Relaxed structures from a DFT study of a free-standing 1.23 nm thick (111) film of CoSi2 (Fm-3m); 12 atomic layers, both faces Si-terminated and cut 0.77 Å above the next Co layer, with 8.2 O atoms/nm² adsorbed in an ordered layer on the top face

They can include metastable forms, forms that only their symmetry keeps from distorting, and reference structures, such as a clean host or a free molecule. Many lattices were held, and may come from another functional.

A film (4 Co, 1 O and 8 Si atoms), relaxed in PBEsol:
13
Lattice="3.757 0 0 1.8785 3.2536 0 0 0 25.7" pbc="T T F"
Si 3.828 2.127 7.646
Co 1.95 1.043 8.287
Si 1.948 3.212 9.043
Si 1.945 1.045 10.578
Co 1.945 3.214 11.345
Si 3.824 2.129 12.083
Si 1.96 3.205 13.652
Co 3.842 2.118 14.388
Si 1.97 1.03 15.194
Si 3.887 2.092 16.663
Co 1.936 1.049 17.49
Si 1.981 3.193 18.255
O 2.753 0.577 19.243

A film (4 Co, 1 O and 8 Si atoms), relaxed in PBEsol:
13
Lattice="3.757 0 0 1.8785 3.2536 0 0 0 25.7" pbc="T T F"
Si 3.783 2.092 7.564
Co 1.904 1.007 8.206
Si 1.905 3.176 8.962
Si 1.907 1.001 10.498
Co 1.907 3.169 11.263
Si 3.785 2.082 11.999
Si 1.898 3.135 13.57
Co 3.774 2.046 14.304
Si 1.89 0.955 15.11
Si 3.738 2.006 16.579
Co 1.932 0.961 17.407
Si 1.887 3.103 18.171
O 1.114 0.488 19.159

A film (4 Co, 1 O and 8 Si atoms), relaxed in r2SCAN:
13
Lattice="3.757 0 0 1.8785 3.2536 0 0 0 25.7" pbc="T T F"
Si 3.871 2.172 7.52
Co 1.992 1.09 8.171
Si 0.114 0.005 8.934
Si 1.992 1.091 10.457
Co 0.114 0.01 11.236
Si 3.871 2.182 11.982
Si 0.114 0.002 13.542
Co 3.871 2.176 14.283
Si 1.992 1.104 15.089
Si 3.871 2.236 16.562
Co 1.992 1.068 17.381
Si 0.114 0.022 18.138
O 1.992 2.031 19.142
